Relaxed structures from a DFT study of interstitial Cu at the single Shockley stacking fault (3,1) on (0001) in SiC (P63mc); 4H polytype

They can include metastable forms, forms that only their symmetry keeps from distorting, and reference structures, such as a clean host or a free molecule. Many lattices were held, and may come from another functional. Learned potentials proposed many of the starting structures, and made any amorphous part.

A periodic cell with the fault and a point defect at one site (144 C, 1 Cu and 144 Si atoms, charge +1), relaxed in r2SCAN:
289
Lattice="9.2277 -5.3276 0 0 10.6552 0 -1.538 -0.8879 30.2142" pbc="T T T"
Si 4.614 -2.665 0.011
Si 7.69 -2.665 0.011
Si 0 -0.001 0.011
Si 3.076 -0.001 0.011
Si 6.151 -0.001 0.011
Si 1.538 2.663 0.011
Si 4.614 2.663 0.011
Si 7.69 2.663 0.011
Si 0 5.327 0.011
Si 3.076 5.327 0.011
Si 6.152 5.327 0.011
Si 1.538 7.991 0.011
C 4.614 -2.664 1.9
C 7.69 -2.664 1.9
C 0 0 1.9
C 3.076 -0.001 1.9
C 6.152 0 1.9
C 1.538 2.663 1.9
C 4.614 2.663 1.9
C 7.69 2.663 1.9
C 0 5.327 1.9
C 3.076 5.327 1.9
C 6.152 5.327 1.9
C 1.538 7.991 1.9
Si 7.69 -4.44 2.523
Si 3.076 -1.776 2.523
Si 6.152 -1.776 2.523
Si 1.538 0.887 2.523
Si 4.614 0.887 2.523
Si 7.69 0.887 2.523
Si 0 3.551 2.523
Si 3.076 3.551 2.523
Si 6.152 3.551 2.523
Si 1.538 6.215 2.523
Si 4.614 6.215 2.523
Si 0 8.879 2.523
C 7.69 -4.44 4.408
C 3.076 -1.776 4.408
C 6.152 -1.776 4.408
C 1.538 0.887 4.408
C 4.614 0.887 4.408
C 7.69 0.888 4.408
C 0 3.551 4.408
C 3.076 3.551 4.408
C 6.152 3.551 4.408
C 1.538 6.215 4.408
C 4.614 6.215 4.408
C 0 8.879 4.408
Si 6.152 -3.552 5.036
Si 1.538 -0.888 5.036
Si 4.614 -0.888 5.036
Si 7.69 -0.888 5.036
Si 0 1.775 5.036
Si 3.076 1.775 5.036
Si 6.152 1.775 5.036
Si 1.538 4.439 5.036
Si 4.614 4.439 5.036
Si 7.69 4.439 5.035
Si 0 7.103 5.036
Si 3.076 7.103 5.036
C 6.152 -3.552 6.929
C 1.538 -0.889 6.929
C 4.614 -0.889 6.928
C 7.69 -0.889 6.929
C 0 1.775 6.929
C 3.076 1.775 6.929
C 6.152 1.775 6.929
C 1.538 4.439 6.929
C 4.614 4.439 6.929
C 7.69 4.439 6.928
C 0 7.103 6.929
C 3.076 7.103 6.929
Si 7.69 -4.441 7.547
Si 3.076 -1.776 7.547
Si 6.152 -1.776 7.547
Si 1.538 0.887 7.547
Si 4.614 0.887 7.547
Si 7.69 0.887 7.547
Si 0 3.551 7.547
Si 3.076 3.551 7.547
Si 6.152 3.551 7.547
Si 1.538 6.215 7.547
Si 4.614 6.215 7.547
Si 0 8.879 7.547
C 7.691 -4.441 9.436
C 3.078 -1.776 9.437
C 6.153 -1.776 9.437
C 1.539 0.887 9.437
C 4.615 0.887 9.437
C 7.691 0.887 9.436
C 0.001 3.552 9.437
C 3.077 3.552 9.437
C 6.153 3.551 9.437
C 1.539 6.215 9.437
C 4.615 6.215 9.436
C 0.001 8.879 9.436
Si 4.616 -2.665 10.061
Si 7.692 -2.665 10.06
Si 0.001 -0.001 10.06
Si 3.077 -0.001 10.06
Si 6.154 -0.001 10.061
Si 1.539 2.664 10.06
Si 4.615 2.663 10.06
Si 7.691 2.663 10.061
Si 0.001 5.328 10.061
Si 3.077 5.328 10.061
Si 6.152 5.327 10.061
Si 1.539 7.992 10.06
C 4.618 -2.665 11.958
C 7.694 -2.665 11.956
C 0.002 -0.001 11.958
C 3.079 -0.001 11.958
C 6.155 -0.001 11.958
C 1.54 2.664 11.958
C 4.614 2.662 11.956
C 7.69 2.663 11.958
C 0.002 5.329 11.958
C 3.078 5.329 11.958
C 6.152 5.326 11.958
C 1.54 7.993 11.956
Si 7.691 -4.441 12.571
Si 3.08 -1.777 12.571
Si 6.158 -1.778 12.572
Si 1.54 0.887 12.571
Si 4.617 0.887 12.571
Si 7.692 0.888 12.576
Si 6.15 3.549 12.571
Si 0.003 3.553 12.571
Si 3.078 3.553 12.571
Si 1.54 6.22 12.572
Si 4.616 6.215 12.576
Si 0.001 8.878 12.571
C 7.69 -4.443 14.466
C 3.083 -1.777 14.466
C 6.163 -1.781 14.465
C 1.541 0.887 14.467
C 4.619 0.884 14.466
C 7.692 0.887 14.472
C 6.146 3.546 14.464
C 0.004 3.555 14.466
C 3.077 3.555 14.466
C 1.54 6.225 14.465
C 4.616 6.215 14.472
C -0.002 8.879 14.466
Si 6.155 -3.555 15.09
Si 1.54 -0.892 15.074
Si 4.629 -0.896 15.071
Si 7.695 -0.888 15.09
Si -0.001 1.777 15.074
Si 3.082 1.777 15.074
Si 6.153 1.773 15.09
Si 4.614 4.44 15.09
Si 7.68 4.432 15.07
Si 1.54 4.453 15.071
Si 0 7.105 15.09
Si 3.08 7.105 15.09
C 6.156 -3.559 16.987
C 1.54 -0.902 16.972
C 4.655 -0.912 16.964
C 7.698 -0.888 16.987
C -0.009 1.781 16.972
C 3.089 1.781 16.972
C 6.15 1.769 16.987
C 4.609 4.439 16.987
C 7.652 4.416 16.963
C 1.54 4.484 16.964
C -0.002 7.108 16.987
C 3.081 7.108 16.988
Si 4.623 -2.677 17.619
Si 7.685 -2.661 17.615
Si -0.068 -0.041 17.552
Si 3.146 -0.041 17.552
Si 6.168 -0.002 17.619
Si 1.54 2.742 17.552
Si 4.622 2.666 17.615
Si 7.683 2.651 17.619
Si -0.005 5.339 17.619
Si 3.084 5.339 17.619
Si 6.139 5.325 17.619
Si 1.539 7.983 17.615
Cu 1.538 0.886 18.916
C 4.617 -2.671 19.516
C 7.664 -2.65 19.515
C -0.065 -0.039 19.54
C 3.142 -0.038 19.539
C 6.159 -0.001 19.516
C 1.539 2.738 19.539
C 4.642 2.678 19.515
C 7.688 2.657 19.515
C -0.003 5.331 19.515
C 3.08 5.331 19.515
C 6.147 5.327 19.515
C 1.538 7.96 19.515
Si 6.142 -3.558 20.155
Si 1.539 -0.991 20.222
Si 4.648 -0.909 20.164
Si 7.689 -0.878 20.155
Si -0.088 1.826 20.222
Si 3.165 1.826 20.222
Si 6.163 1.77 20.155
Si 7.657 4.419 20.164
Si 1.539 4.478 20.164
Si 4.616 4.45 20.155
Si -0.009 7.095 20.155
Si 3.086 7.095 20.155
C 6.151 -3.555 22.047
C 4.62 -0.894 22.05
C 7.69 -0.889 22.047
C 6.151 1.773 22.047
C 1.537 4.446 22.05
C 4.612 4.439 22.047
C 7.682 4.434 22.05
C -0.002 7.102 22.047
C 3.076 7.102 22.047
C 1.537 -0.897 22.074
C -0.007 1.778 22.074
C 3.082 1.778 22.074
Si 4.614 -2.668 22.682
Si 7.677 -2.658 22.694
Si -0.011 -0.008 22.687
Si 3.086 -0.007 22.687
Si 6.154 -0.001 22.682
Si 1.537 2.674 22.687
Si 4.626 2.67 22.694
Si 7.688 2.659 22.682
Si -0.003 5.328 22.682
Si 3.077 5.328 22.682
Si 6.148 5.327 22.682
Si 1.537 7.975 22.694
C 4.612 -2.666 24.561
C 7.685 -2.664 24.567
C -0.003 -0.003 24.563
C 3.076 -0.003 24.562
C 6.151 -0.001 24.561
C 1.537 2.664 24.562
C 4.616 2.664 24.567
C 7.689 2.661 24.562
C -0.002 5.326 24.561
C 3.075 5.326 24.562
C 6.15 5.326 24.561
C 1.537 7.986 24.567
Si 7.686 -4.441 25.199
Si 3.075 -1.779 25.199
Si 6.148 -1.776 25.201
Si 1.537 0.886 25.197
Si 4.615 0.886 25.199
Si 7.688 0.886 25.199
Si -0.003 3.552 25.199
Si 3.076 3.551 25.199
Si 6.153 3.551 25.201
Si 1.537 6.211 25.201
Si 4.613 6.214 25.199
Si -0.002 8.876 25.2
C 7.689 -4.441 27.085
C 3.075 -1.777 27.085
C 6.15 -1.777 27.086
C 1.537 0.887 27.083
C 4.613 0.887 27.085
C 7.689 0.886 27.085
C -0.001 3.551 27.085
C 3.075 3.55 27.085
C 6.152 3.551 27.086
C 1.537 6.213 27.086
C 4.613 6.214 27.085
C -0.001 8.878 27.085
Si 4.613 -2.665 27.713
Si 7.688 -2.665 27.712
Si -0.001 -0.001 27.711
Si 3.075 -0.001 27.711
Si 6.151 -0.001 27.713
Si 1.537 2.663 27.711
Si 4.614 2.663 27.712
Si 7.689 2.662 27.713
Si -0.001 5.326 27.713
Si 3.076 5.326 27.713
Si 6.151 5.327 27.713
Si 1.537 7.99 27.712
C 4.614 -2.665 29.594
C 7.689 -2.665 29.593
C 0 -0.001 29.592
C 3.076 -0.001 29.593
C 6.151 -0.001 29.593
C 1.538 2.663 29.593
C 4.614 2.663 29.593
C 7.69 2.663 29.594
C 0 5.327 29.594
C 3.076 5.327 29.594
C 6.152 5.327 29.593
C 1.538 7.99 29.593

A periodic cell with the fault and a point defect at one site (144 C, 1 Cu and 144 Si atoms, charge +1), relaxed in r2SCAN:
289
Lattice="9.2277 -5.3276 0 0 10.6552 0 -1.538 -0.8879 30.2142" pbc="T T T"
C 4.611 -2.666 1.89
C 7.686 -2.665 1.889
C -0.003 -0.002 1.89
C 3.073 -0.002 1.89
C 6.148 -0.002 1.89
C 1.535 2.662 1.89
C 4.611 2.662 1.89
C 7.687 2.662 1.89
C -0.003 5.326 1.89
C 3.073 5.326 1.89
C 6.149 5.326 1.89
C 1.535 7.99 1.889
Si 7.686 -4.441 2.507
Si 3.072 -1.778 2.507
Si 6.148 -1.778 2.507
Si 1.535 0.886 2.507
Si 4.61 0.886 2.508
Si 7.686 0.886 2.508
Si -0.004 3.55 2.507
Si 3.072 3.55 2.508
Si 6.148 3.55 2.508
Si 1.534 6.214 2.507
Si 4.61 6.214 2.508
Si -0.003 8.878 2.507
C 7.685 -4.442 4.396
C 3.071 -1.779 4.396
C 6.147 -1.779 4.397
C 1.533 0.885 4.397
C 4.609 0.885 4.397
C 7.685 0.885 4.397
C -0.005 3.549 4.396
C 3.071 3.549 4.397
C 6.148 3.549 4.397
C 1.533 6.213 4.397
C 4.609 6.213 4.397
C -0.004 8.877 4.396
Si 6.147 -3.555 5.02
Si 1.534 -0.891 5.02
Si 4.609 -0.892 5.02
Si 7.685 -0.891 5.02
Si -0.005 1.774 5.02
Si 3.071 1.773 5.02
Si 6.147 1.773 5.02
Si 1.532 4.438 5.02
Si 4.609 4.437 5.02
Si 7.686 4.438 5.02
Si -0.005 7.101 5.02
Si 3.071 7.101 5.02
C 6.147 -3.556 6.917
C 1.534 -0.891 6.917
C 4.609 -0.894 6.917
C 7.683 -0.891 6.917
C -0.005 1.774 6.917
C 3.07 1.773 6.918
C 6.147 1.773 6.918
C 1.531 4.438 6.917
C 4.609 4.437 6.918
C 7.687 4.438 6.917
C -0.006 7.101 6.917
C 3.07 7.1 6.918
Si 7.686 -4.442 7.533
Si 3.071 -1.781 7.533
Si 6.147 -1.781 7.533
Si 1.532 0.884 7.531
Si 4.609 0.881 7.529
Si 7.686 0.884 7.531
Si -0.007 3.55 7.533
Si 3.068 3.55 7.528
Si 6.15 3.551 7.528
Si 1.531 6.214 7.533
Si 4.609 6.214 7.531
Si -0.003 8.877 7.533
C 7.688 -4.44 9.427
C 3.071 -1.782 9.427
C 6.148 -1.782 9.427
C 1.531 0.883 9.425
C 4.61 0.88 9.423
C 7.688 0.883 9.425
C -0.007 3.55 9.427
C 3.067 3.552 9.423
C 6.153 3.552 9.423
C 1.531 6.215 9.427
C 4.609 6.216 9.425
C -0.002 8.878 9.427
Si 3.065 -0.008 10.04
Si 6.155 -0.008 10.04
Si 1.526 2.658 10.04
Si 4.61 2.661 10.015
Si 7.694 2.658 10.04
Si 3.071 5.334 10.04
Si 6.149 5.334 10.04
Si 4.61 -2.665 10.054
Si 7.686 -2.666 10.055
Si -0.006 -0.004 10.054
Si -0.003 5.324 10.054
Si 1.534 7.989 10.055
C 3.054 -0.021 11.943
C 6.168 -0.021 11.943
C 1.509 2.655 11.943
C 4.611 2.662 11.881
C 7.713 2.655 11.943
C 3.066 5.352 11.943
C 6.156 5.352 11.943
C 4.611 -2.665 11.957
C 7.687 -2.666 11.956
C -0.003 -0.002 11.957
C -0.003 5.326 11.957
C 1.535 7.99 11.956
Si 4.611 0.791 12.51
Si 2.991 3.597 12.51
Si 6.231 3.597 12.51
Si 7.697 -4.431 12.585
Si 3.069 -1.792 12.585
Si 6.154 -1.792 12.585
Si 1.53 0.883 12.58
Si 7.692 0.883 12.58
Si -0.017 3.554 12.585
Si 1.525 6.224 12.585
Si 4.611 6.22 12.58
Si 0.012 8.881 12.585
Cu 4.612 2.662 13.857
C 7.691 -4.435 14.476
C 3.071 -1.781 14.477
C 6.154 -1.781 14.477
C 4.613 0.81 14.504
C 1.511 0.872 14.473
C 7.714 0.873 14.473
C -0.007 3.55 14.477
C 3.008 3.589 14.503
C 6.217 3.589 14.503
C 1.535 6.22 14.477
C 4.613 6.244 14.473
C 0.004 8.877 14.476
Si 6.161 -3.546 15.111
Si 1.536 -0.901 15.111
Si 4.613 -0.926 15.122
Si 7.689 -0.901 15.111
Si -0.012 1.78 15.112
Si 1.505 4.457 15.122
Si 7.721 4.457 15.122
Si 0.01 7.108 15.111
Si 3.065 7.109 15.111
Si 2.989 1.725 15.178
Si 6.236 1.726 15.178
Si 4.613 4.537 15.178
C 6.153 -3.553 16.997
C 1.539 -0.889 16.997
C 4.613 -0.897 17.003
C 7.688 -0.889 16.997
C 0 1.777 16.997
C 3.068 1.771 17.025
C 6.158 1.772 17.026
C 1.53 4.443 17.003
C 4.614 4.447 17.026
C 7.697 4.444 17.004
C -0.001 7.105 16.997
C 3.074 7.102 16.997
Si 4.613 -2.671 17.64
Si 7.689 -2.664 17.636
Si 0.005 0.003 17.64
Si 3.076 -0.014 17.647
Si 6.151 -0.014 17.647
Si 1.526 2.67 17.647
Si 4.613 2.663 17.642
Si 7.7 2.67 17.647
Si -0.006 5.33 17.64
Si 3.064 5.333 17.647
Si 6.163 5.333 17.647
Si 1.537 7.991 17.636
C 4.613 -2.667 19.525
C 7.689 -2.664 19.522
C 0.002 0.001 19.525
C 3.076 -0.003 19.528
C 6.151 -0.003 19.528
C 1.535 2.666 19.528
C 4.613 2.664 19.523
C 7.692 2.666 19.528
C -0.003 5.329 19.525
C 3.072 5.328 19.528
C 6.154 5.328 19.528
C 1.537 7.991 19.522
Si 6.152 -3.551 20.161
Si 1.537 -0.889 20.161
Si 4.613 -0.892 20.162
Si 7.689 -0.889 20.161
Si -0.002 1.776 20.161
Si 3.074 1.775 20.159
Si 6.152 1.775 20.159
Si 1.534 4.441 20.162
Si 4.613 4.441 20.159
Si 7.692 4.441 20.162
Si 0 7.104 20.161
Si 3.074 7.104 20.161
C 6.15 -3.552 22.046
C 1.536 -0.889 22.046
C 4.612 -0.889 22.046
C 7.688 -0.889 22.046
C -0.002 1.775 22.046
C 3.074 1.775 22.044
C 6.15 1.775 22.044
C 1.536 4.44 22.046
C 4.612 4.439 22.044
C 7.689 4.44 22.046
C -0.001 7.103 22.046
C 3.074 7.103 22.046
Si 4.612 -2.665 22.674
Si 7.688 -2.664 22.674
Si -0.001 0 22.674
Si 3.074 -0.001 22.673
Si 6.15 -0.001 22.673
Si 1.536 2.663 22.673
Si 4.612 2.663 22.672
Si 7.688 2.663 22.673
Si -0.002 5.327 22.674
Si 3.074 5.327 22.673
Si 6.15 5.327 22.673
Si 1.536 7.991 22.674
C 4.612 -2.665 24.554
C 7.687 -2.665 24.554
C -0.002 -0.001 24.554
C 3.074 -0.001 24.553
C 6.15 -0.001 24.553
C 1.536 2.663 24.553
C 4.612 2.663 24.553
C 7.687 2.663 24.553
C -0.002 5.327 24.554
C 3.074 5.327 24.553
C 6.15 5.327 24.553
C 1.536 7.991 24.554
Si 7.688 -4.44 25.186
Si 3.074 -1.776 25.186
Si 6.15 -1.776 25.186
Si 1.536 0.887 25.186
Si 4.612 0.887 25.185
Si 7.687 0.887 25.186
Si -0.002 3.551 25.186
Si 3.074 3.551 25.185
Si 6.15 3.551 25.185
Si 1.536 6.215 25.186
Si 4.612 6.215 25.186
Si -0.002 8.879 25.186
C 7.687 -4.44 27.075
C 3.074 -1.776 27.075
C 6.15 -1.776 27.075
C 1.536 0.887 27.075
C 4.611 0.887 27.075
C 7.687 0.887 27.075
C -0.002 3.551 27.075
C 3.074 3.551 27.075
C 6.149 3.551 27.075
C 1.536 6.215 27.075
C 4.612 6.215 27.075
C -0.002 8.879 27.075
Si 4.612 -2.664 27.698
Si 7.687 -2.664 27.698
Si -0.002 -0.001 27.698
Si 3.074 -0.001 27.698
Si 6.149 -0.001 27.698
Si 1.536 2.663 27.698
Si 4.611 2.663 27.698
Si 7.687 2.663 27.698
Si -0.002 5.327 27.698
Si 3.074 5.327 27.698
Si 6.149 5.327 27.698
Si 1.536 7.991 27.698
C 4.611 -2.665 29.583
C 7.687 -2.665 29.583
C -0.003 -0.001 29.583
C 3.073 -0.001 29.583
C 6.149 -0.001 29.583
C 1.535 2.663 29.583
C 4.611 2.663 29.583
C 7.687 2.663 29.583
C -0.002 5.327 29.583
C 3.073 5.327 29.583
C 6.149 5.327 29.583
C 1.535 7.991 29.583
Si 6.149 -3.553 30.21
Si 1.535 -0.889 30.211
Si 4.611 -0.889 30.211
Si 7.687 -0.889 30.21
Si -0.003 1.775 30.211
Si 3.073 1.775 30.211
Si 6.149 1.775 30.211
Si 1.535 4.439 30.211
Si 4.611 4.439 30.211
Si 7.687 4.439 30.21
Si -0.003 7.103 30.21
Si 3.073 7.103 30.211

A periodic cell with the fault and a point defect at one site (144 C, 1 Cu and 144 Si atoms, charge +1), relaxed in r2SCAN:
289
Lattice="9.2277 -5.3276 0 0 10.6552 0 -1.538 -0.8879 30.2142" pbc="T T T"
C 4.613 -2.664 1.891
C 7.689 -2.664 1.891
C -0.001 0 1.892
C 3.075 0 1.892
C 6.151 0 1.892
C 1.537 2.664 1.892
C 4.613 2.664 1.892
C 7.689 2.664 1.891
C -0.001 5.327 1.891
C 3.075 5.328 1.892
C 6.151 5.328 1.891
C 1.537 7.991 1.891
Si 7.689 -4.439 2.507
Si 3.075 -1.777 2.508
Si 6.15 -1.776 2.507
Si 1.537 0.888 2.508
Si 4.613 0.888 2.508
Si 7.689 0.888 2.507
Si -0.002 3.552 2.508
Si 3.075 3.552 2.508
Si 6.151 3.552 2.508
Si 1.536 6.215 2.507
Si 4.613 6.215 2.507
Si -0.001 8.879 2.507
C 7.687 -4.439 4.398
C 3.074 -1.779 4.399
C 6.149 -1.778 4.398
C 1.535 0.887 4.4
C 4.612 0.887 4.4
C 7.688 0.888 4.398
C -0.004 3.552 4.399
C 3.074 3.551 4.4
C 6.152 3.552 4.399
C 1.535 6.214 4.398
C 4.613 6.214 4.398
C -0.001 8.878 4.398
Si 6.149 -3.553 5.024
Si 1.536 -0.891 5.02
Si 4.611 -0.891 5.02
Si 7.684 -0.887 5.02
Si -0.004 1.776 5.02
Si 3.074 1.775 5.02
Si 6.151 1.776 5.02
Si 1.534 4.44 5.02
Si 4.613 4.44 5.02
Si 7.691 4.441 5.02
Si -0.002 7.102 5.024
Si 3.074 7.098 5.02
C 6.149 -3.553 6.924
C 1.537 -0.893 6.919
C 4.609 -0.893 6.919
C 7.678 -0.884 6.917
C -0.005 1.778 6.919
C 3.073 1.775 6.921
C 6.152 1.778 6.919
C 1.531 4.439 6.919
C 4.616 4.439 6.919
C 7.696 4.444 6.917
C -0.003 7.102 6.924
C 3.073 7.092 6.917
Si 7.688 -4.438 7.54
Si 3.074 -1.792 7.52
Si 6.147 -1.778 7.54
Si 1.532 0.885 7.524
Si 4.615 0.885 7.524
Si 7.686 0.889 7.54
Si -0.015 3.558 7.521
Si 3.074 3.555 7.524
Si 6.162 3.558 7.52
Si 1.534 6.212 7.54
Si 4.613 6.212 7.54
Si 0 8.878 7.54
C 7.691 -4.434 9.437
C 3.074 -1.822 9.413
C 6.143 -1.777 9.437
C 1.525 0.881 9.421
C 4.624 0.881 9.421
C 7.685 0.893 9.437
C -0.041 3.574 9.413
C 3.074 3.564 9.421
C 6.19 3.574 9.413
C 1.532 6.209 9.437
C 4.616 6.209 9.437
C 0.005 8.878 9.437
Si 3.075 -0.081 10.002
Si 1.467 2.703 10.002
Si 4.682 2.703 10.001
Si 4.618 -2.677 10.069
Si 7.674 -2.663 10.068
Si -0.008 -0.004 10.064
Si 6.157 -0.004 10.064
Si 7.702 2.664 10.068
Si -0.01 5.339 10.069
Si 3.075 5.334 10.064
Si 6.159 5.339 10.069
Si 1.531 7.978 10.068
Cu 3.075 1.776 11.36
C 4.616 -2.669 11.966
C 7.683 -2.664 11.966
C 3.075 -0.075 11.991
C -0.027 -0.016 11.966
C 6.178 -0.016 11.965
C 1.473 2.701 11.991
C 4.678 2.701 11.991
C 7.695 2.663 11.966
C -0.004 5.332 11.966
C 6.154 5.332 11.966
C 3.075 5.359 11.965
C 1.534 7.986 11.966
Si 7.678 -4.434 12.6
Si 3.075 -1.815 12.611
Si 6.152 -1.788 12.6
Si 7.7 0.893 12.6
Si -0.034 3.571 12.611
Si 6.185 3.571 12.611
Si 1.527 6.222 12.6
Si 4.624 6.222 12.6
Si -0.001 8.867 12.6
Si 1.449 0.837 12.667
Si 4.702 0.837 12.667
Si 3.076 3.654 12.667
C 7.69 -4.438 14.486
C 3.076 -1.783 14.492
C 6.151 -1.777 14.486
C 1.531 0.884 14.515
C 4.621 0.884 14.515
C 7.69 0.89 14.486
C -0.006 3.556 14.492
C 3.076 3.561 14.515
C 6.158 3.556 14.492
C 1.537 6.215 14.486
C 4.616 6.215 14.486
C 0.002 8.879 14.486
Si 6.152 -3.551 15.122
Si 1.538 -0.901 15.132
Si 4.615 -0.901 15.132
Si 7.685 -0.884 15.124
Si -0.011 1.783 15.132
Si 3.076 1.776 15.127
Si 6.164 1.783 15.132
Si 1.527 4.447 15.132
Si 4.626 4.447 15.132
Si 7.696 4.443 15.124
Si 0 7.104 15.122
Si 3.076 7.098 15.124
C 6.153 -3.551 17.003
C 1.54 -0.89 17.008
C 4.615 -0.89 17.008
C 7.689 -0.885 17.004
C -0.001 1.779 17.008
C 3.077 1.777 17.003
C 6.156 1.779 17.008
C 1.537 4.442 17.008
C 4.618 4.442 17.008
C 7.694 4.442 17.004
C 0.002 7.105 17.003
C 3.077 7.102 17.004
Si 4.615 -2.666 17.642
Si 7.689 -2.661 17.642
Si 0.002 0.001 17.642
Si 3.078 0 17.641
Si 6.153 0.001 17.642
Si 1.538 2.666 17.641
Si 4.617 2.666 17.641
Si 7.694 2.667 17.642
Si -0.001 5.33 17.642
Si 3.077 5.328 17.642
Si 6.156 5.33 17.642
Si 1.54 7.99 17.642
C 4.616 -2.663 19.527
C 7.691 -2.662 19.526
C 0.003 0.002 19.526
C 3.078 0.002 19.526
C 6.154 0.002 19.526
C 1.54 2.665 19.526
C 4.616 2.665 19.526
C 7.693 2.666 19.526
C 0.001 5.33 19.526
C 3.078 5.329 19.526
C 6.155 5.33 19.527
C 1.54 7.992 19.527
Si 6.154 -3.55 20.16
Si 1.54 -0.887 20.159
Si 4.616 -0.887 20.159
Si 7.691 -0.886 20.16
Si 0.002 1.778 20.159
Si 3.078 1.778 20.159
Si 6.154 1.778 20.159
Si 1.54 4.441 20.159
Si 4.616 4.441 20.159
Si 7.692 4.442 20.16
Si 0.002 7.105 20.16
Si 3.078 7.104 20.16
C 6.153 -3.551 22.047
C 1.54 -0.887 22.046
C 4.615 -0.887 22.046
C 7.691 -0.887 22.047
C 0.001 1.777 22.046
C 3.077 1.777 22.046
C 6.153 1.777 22.046
C 1.539 4.441 22.046
C 4.616 4.441 22.046
C 7.692 4.441 22.046
C 0.001 7.105 22.047
C 3.077 7.104 22.047
Si 4.615 -2.663 22.672
Si 7.691 -2.663 22.672
Si 0.002 0.001 22.672
Si 3.077 0.001 22.672
Si 6.153 0.001 22.672
Si 1.539 2.665 22.672
Si 4.615 2.665 22.672
Si 7.691 2.665 22.672
Si 0.001 5.329 22.672
Si 3.077 5.329 22.672
Si 6.153 5.329 22.672
Si 1.539 7.993 22.672
C 4.615 -2.663 24.555
C 7.691 -2.663 24.555
C 0.001 0.001 24.555
C 3.077 0.001 24.555
C 6.153 0.001 24.555
C 1.539 2.665 24.555
C 4.615 2.665 24.555
C 7.691 2.665 24.555
C 0.001 5.328 24.555
C 3.077 5.328 24.555
C 6.153 5.328 24.555
C 1.539 7.992 24.555
Si 7.691 -4.439 25.185
Si 3.077 -1.775 25.185
Si 6.153 -1.775 25.185
Si 1.539 0.889 25.185
Si 4.615 0.889 25.185
Si 7.691 0.889 25.185
Si 0.001 3.553 25.185
Si 3.077 3.553 25.185
Si 6.153 3.553 25.185
Si 1.539 6.217 25.185
Si 4.615 6.217 25.185
Si 0.001 8.88 25.185
C 7.69 -4.439 27.077
C 3.077 -1.775 27.077
C 6.152 -1.775 27.077
C 1.539 0.888 27.077
C 4.614 0.888 27.077
C 7.69 0.888 27.077
C 0.001 3.552 27.077
C 3.077 3.552 27.077
C 6.152 3.552 27.077
C 1.539 6.216 27.077
C 4.615 6.216 27.077
C 0.001 8.88 27.077
Si 4.614 -2.663 27.697
Si 7.69 -2.663 27.697
Si 0.001 0 27.697
Si 3.076 0 27.697
Si 6.152 0 27.697
Si 1.539 2.664 27.697
Si 4.614 2.664 27.697
Si 7.69 2.664 27.697
Si 0.001 5.328 27.697
Si 3.077 5.328 27.697
Si 6.152 5.328 27.697
Si 1.539 7.992 27.697
C 4.614 -2.663 29.585
C 7.69 -2.663 29.585
C 0 0.001 29.585
C 3.076 0.001 29.585
C 6.152 0.001 29.585
C 1.538 2.664 29.585
C 4.614 2.664 29.585
C 7.69 2.664 29.585
C 0 5.328 29.585
C 3.076 5.328 29.585
C 6.152 5.328 29.585
C 1.538 7.992 29.585
Si 3.076 -3.551 30.21
Si 6.152 -3.551 30.21
Si -1.538 -0.888 30.211
Si 1.538 -0.888 30.211
Si 4.614 -0.888 30.211
Si 0 1.776 30.211
Si 3.076 1.776 30.211
Si 6.152 1.776 30.21
Si -1.538 4.44 30.21
Si 1.538 4.44 30.211
Si 4.614 4.44 30.21
Si 0 7.104 30.21
